Relaxed structures from a DFT study of the aqueous equilibrium [Sr(H2O)9]²⁺ + C2O4²⁻ ⇌ [Sr(C2O4)(H2O)6] + 3 H2O; ligand, in any protonation state: oxalate

They can include metastable forms and fragments. Learned potentials proposed many of the starting structures.

A dissolved species (2 C, 12 H, 10 O and 1 Sr atoms, singlet), relaxed in B3LYP-D4 in a continuum of water:
25
pbc="F F F"
Sr 0.128 0.15 -0.099
O -0.615 -2.095 0.859
C -1.354 -2.167 1.885
O -1.751 -3.218 2.431
C -1.803 -0.788 2.516
O -1.391 0.254 1.926
O -2.522 -0.817 3.536
O -1.56 2.142 -0.529
O 0.955 1.302 -2.336
O 1.329 2.353 0.692
O -1.551 -0.807 -1.876
O 1.74 -1.583 -1.268
O 2.035 -0.372 1.663
H -1.542 -1.754 -2.086
H 1.079 3.213 0.322
H -1.712 2.492 -1.42
H 1.681 1.944 -2.308
H 1.789 -1.627 -2.235
H 2.035 -1.263 2.046
H 2.287 2.408 0.831
H -2.441 2.092 -0.127
H 2.121 0.223 2.424
H 1.107 0.791 -3.146
H -1.736 -0.365 -2.719
H 1.689 -2.508 -0.981

A dissolved species (2 C, 10 H, 9 O and 1 Sr atoms, singlet), relaxed in B3LYP-D4 in a continuum of water:
22
pbc="F F F"
Sr -0.135 0.198 -0.083
O 1.414 -1.719 -0.537
C 1.789 -2.507 0.384
O 2.552 -3.483 0.246
C 1.221 -2.204 1.83
O 0.439 -1.21 1.921
O 1.574 -2.948 2.766
O -1.736 2.096 0.671
O -1.301 -0.135 -2.377
O 1.552 1.672 1.222
O 1.094 1.705 -1.801
O -2.307 -1.162 0.34
H -2.693 2.099 0.514
H -1.488 3.031 0.741
H -0.914 0.134 -3.224
H -1.865 -0.896 -2.586
H 1.729 1.54 2.166
H 1.751 2.606 1.054
H 1.961 2.109 -1.638
H 1.035 1.609 -2.764
H -2.497 -1.549 1.209
H -3.175 -0.988 -0.055

A dissolved species (2 C, 8 H, 8 O and 1 Sr atoms, singlet), relaxed in B3LYP-D4 in a continuum of water:
19
pbc="F F F"
Sr -0.278 0.171 0.13
O 0.621 -2.057 -0.492
C 1.797 -2.191 -0.954
O 2.332 -3.262 -1.293
C 2.635 -0.856 -1.101
O 3.792 -0.935 -1.555
O 2.047 0.209 -0.737
O -2.715 -0.629 0.12
O -1.058 1.278 -2.036
O -0.106 2.517 1.15
O -0.101 -0.44 2.601
H -3.272 -0.753 -0.665
H -3.102 -1.204 0.799
H -1.94 1.638 -2.219
H -0.473 1.692 -2.69
H -0.065 3.337 0.634
H 0.297 2.735 2.005
H 0.009 -1.338 2.952
H -0.419 0.09 3.348

A dissolved species (2 C, 12 H, 10 O and 1 Sr atoms, singlet), relaxed in B3LYP-D4 in a continuum of water:
25
pbc="F F F"
Sr 0.128 0.261 -0.55
O 1.283 -0.839 1.416
C 0.895 -0.761 2.619
O 0.87 0.291 3.307
C 0.361 -2.062 3.267
O -0.641 -2.589 2.698
O 0.942 -2.489 4.29
O 1.074 2.25 -1.9
O 0.438 2.074 1.287
O -0.641 -0.544 -2.89
O 2.162 -0.956 -1.564
O -2.12 1.522 -0.862
O -1.514 -1.415 0.455
H 1.062 2.326 -2.866
H 2.326 -1.114 -2.507
H -1.243 -1.877 1.3
H -2.278 2.183 -1.553
H -1.533 -0.413 -3.247
H -0.238 2.731 1.511
H 0.631 1.581 2.125
H -2.479 -1.469 0.406
H -0.287 -1.314 -3.361
H -2.981 1.103 -0.712
H 1.122 3.162 -1.573
H 2.663 -1.642 -1.097

A dissolved species (2 C, 14 H, 11 O and 1 Sr atoms, singlet), relaxed in B3LYP-D4 in a continuum of water:
28
pbc="F F F"
Sr 0.146 0.555 -0.184
O -1.802 -3.703 3.03
C -1.002 -2.873 2.541
O 0.103 -2.511 3.043
C -1.372 -2.215 1.188
O -1.438 -0.954 1.165
O -1.54 -2.973 0.196
O -0.626 -1.413 -1.829
O 1.497 -0.672 1.665
O -0.401 2.3 1.67
O 2.096 -0.609 -1.561
O -2.301 1.405 -0.695
O 2.247 2.117 0.117
O 0.154 2.027 -2.35
H -0.571 1.977 -2.992
H 2.151 3.081 0.154
H -1.277 -1.213 -2.519
H 1.555 -1.178 -2.135
H 1.018 -1.372 2.192
H -1.3 2.367 2.028
H -3.007 0.773 -0.489
H 0.184 2.413 2.435
H 0.957 2.107 -2.886
H -2.546 1.779 -1.556
H 2.707 -0.151 -2.158
H 2.409 -0.983 1.571
H -1.077 -2.05 -1.214
H 3.037 1.968 -0.424

A dissolved species (2 C, 10 H, 9 O and 1 Sr atoms, singlet), relaxed in B3LYP-D4 in a continuum of water:
22
pbc="F F F"
Sr -0.756 0.272 -0.057
O 0.697 -1.508 0.883
C 1.831 -1.831 0.414
O 2.023 -2.361 -0.708
C 3.066 -1.48 1.275
O 3.79 -2.419 1.675
O 3.246 -0.245 1.498
O -1.399 1.968 -1.843
O -2.92 -1.058 0.083
O 1.391 1.448 0.587
O 0.011 -1.105 -2.082
O -1.904 1.585 1.802
H -2.858 1.662 1.958
H -1.079 1.978 -2.759
H 1.806 2.254 0.246
H 0.278 -0.776 -2.953
H -3.143 -1.84 -0.447
H -1.755 2.856 -1.685
H 2.132 0.864 0.925
H -3.711 -0.87 0.613
H 0.752 -1.679 -1.763
H -1.499 2.286 2.336

A dissolved species (2 C, 14 H, 11 O and 1 Sr atoms, singlet), relaxed in B3LYP-D4 in a continuum of water:
28
pbc="F F F"
Sr -0.415 0.412 -0.169
O 0.781 -3.643 0.671
C 1.971 -3.239 0.522
O 3.008 -3.933 0.628
C 2.137 -1.732 0.187
O 1.445 -1.28 -0.767
O 2.901 -1.045 0.917
O -0.83 -0.422 -2.617
O -3.012 0.606 -0.408
O -1.123 2.349 1.46
O 0.321 -0.263 2.313
O 1.961 1.512 0.409
O -0.477 2.527 -1.689
O -1.346 -1.991 0.369
H -0.113 -0.869 -3.093
H -1.306 0.084 -3.294
H -3.606 0.131 0.194
H -3.446 1.46 -0.562
H -1.83 2.972 1.231
H -0.445 2.89 1.894
H 1.267 -0.484 2.368
H 0.189 0.427 2.981
H 2.436 1.958 -0.308
H 2.473 0.682 0.582
H -0.229 2.506 -2.626
H -0.213 3.406 -1.377
H -0.574 -2.615 0.468
H -1.925 -2.407 -0.286

A dissolved species with 12 outer waters (2 C, 36 H, 22 O and 1 Sr atoms, singlet), relaxed in B3LYP-D4 in a continuum of water:
61
pbc="F F F"
Sr -0.499 0.07 -0.038
O -0.536 -2.187 1.228
C -0.375 -2.032 2.466
O 0.416 -2.691 3.193
C -1.194 -0.881 3.131
O -1.394 0.129 2.384
O -1.587 -1.023 4.303
O -2.492 1.923 -0.049
O -0.053 1.453 -2.291
O 0.578 2.35 0.889
O -2.622 -0.827 -1.372
O 0.503 -1.719 -1.754
O 2.05 -0.335 0.685
H -2.411 -1.605 -1.944
H -0.098 3.043 1.081
H -2.873 1.978 -0.947
H 0.508 2.225 -2.063
H 1.038 -1.273 -2.449
H 2.3 -1.252 0.95
H 1.139 2.732 0.173
H -3.204 1.592 0.554
H 2.246 0.214 1.479
H 0.519 0.93 -2.895
H -2.871 -0.105 -1.988
H 1.067 -2.465 -1.425
O 1.967 -3.844 -0.876
H 2.778 -3.972 -1.391
H 2.272 -3.584 0.027
O -2.762 1.572 -2.812
H -3.098 1.931 -3.646
H -1.78 1.651 -2.842
O 2.176 1.398 2.84
H 2.96 1.956 2.948
H 1.569 1.895 2.233
O -1.518 4.086 1.256
H -1.464 4.878 0.701
H -1.993 3.413 0.708
O 2.037 -0.823 4.63
H 1.467 -1.499 4.21
H 2.018 -0.066 4.01
O -4.523 -1.481 0.492
H -5.387 -1.556 0.062
H -3.887 -1.268 -0.235
O 2.599 -2.899 1.595
H 1.844 -2.966 2.236
H 3.405 -3.079 2.101
O 2.005 3.093 -1.328
H 2.482 3.919 -1.499
H 2.668 2.363 -1.391
O 3.427 0.761 -1.388
H 3.008 0.306 -0.61
H 4.385 0.673 -1.272
O -1.676 -2.95 -2.801
H -0.805 -2.566 -2.524
H -1.709 -2.845 -3.763
O 1.906 -0.108 -3.472
H 2.33 -0.276 -4.326
H 2.615 0.185 -2.848
O -4.026 0.838 1.922
H -4.31 0.006 1.475
H -3.135 0.617 2.277

A dissolved species with 12 outer waters (2 C, 38 H, 23 O and 1 Sr atoms, singlet), relaxed in B3LYP-D4 in a continuum of water:
64
pbc="F F F"
Sr 0.212 -0.003 -0.24
O 1.705 -3.749 1.02
C 2.881 -3.33 0.79
O 3.941 -3.894 1.124
C 2.982 -1.972 0.025
O 2.099 -1.744 -0.851
O 3.901 -1.181 0.349
O -0.256 -0.853 -2.72
O -2.438 0.099 -0.444
O -0.635 1.917 1.414
O 1.309 -0.34 2.1
O 2.632 1.199 -0.209
O 0.084 2.143 -1.819
O -0.57 -2.425 0.422
H 0.626 -0.89 -3.171
H -0.821 -0.312 -3.291
H -2.779 0.281 0.46
H -2.662 0.899 -0.978
H -1.164 2.64 1.005
H 0.183 2.359 1.727
H 2.27 -0.441 2.166
H 0.934 -0.917 2.813
H 2.824 1.503 -1.122
H 3.241 0.437 -0.042
H -0.844 2.234 -2.12
H 0.285 2.999 -1.373
H 0.269 -2.919 0.626
H -0.934 -2.845 -0.395
O -1.977 4.019 0.156
H -2.461 4.685 0.666
H -1.106 4.422 -0.077
O 1.884 3.146 1.523
H 2.548 3.448 2.16
H 2.317 2.446 0.972
O 0.621 4.5 -0.465
H 1.167 4.167 0.29
H 1.114 5.232 -0.865
O -1.548 -3.256 -2.024
H -1.075 -2.487 -2.41
H -2.461 -2.916 -1.872
O -2.843 0.533 2.277
H -3.517 1.056 2.735
H -2.035 1.094 2.239
O 1.268 -6.057 2.389
H 0.304 -6.151 2.371
H 1.447 -5.219 1.888
O 2.372 -0.906 -3.455
H 2.479 -1.221 -2.529
H 2.543 0.06 -3.396
O -2.693 2.401 -1.909
H -3.403 2.679 -2.506
H -2.612 3.102 -1.217
O -2.156 -2.156 2.623
H -1.655 -2.308 1.783
H -2.463 -1.226 2.557
O 0.18 -1.928 3.999
H 0.038 -1.472 4.841
H -0.724 -2.029 3.599
O 2.556 1.83 -2.942
H 1.606 2.027 -2.763
H 2.894 2.571 -3.466
O -3.936 -2.03 -1.338
H -3.45 -1.224 -1.033
H -4.499 -1.726 -2.066
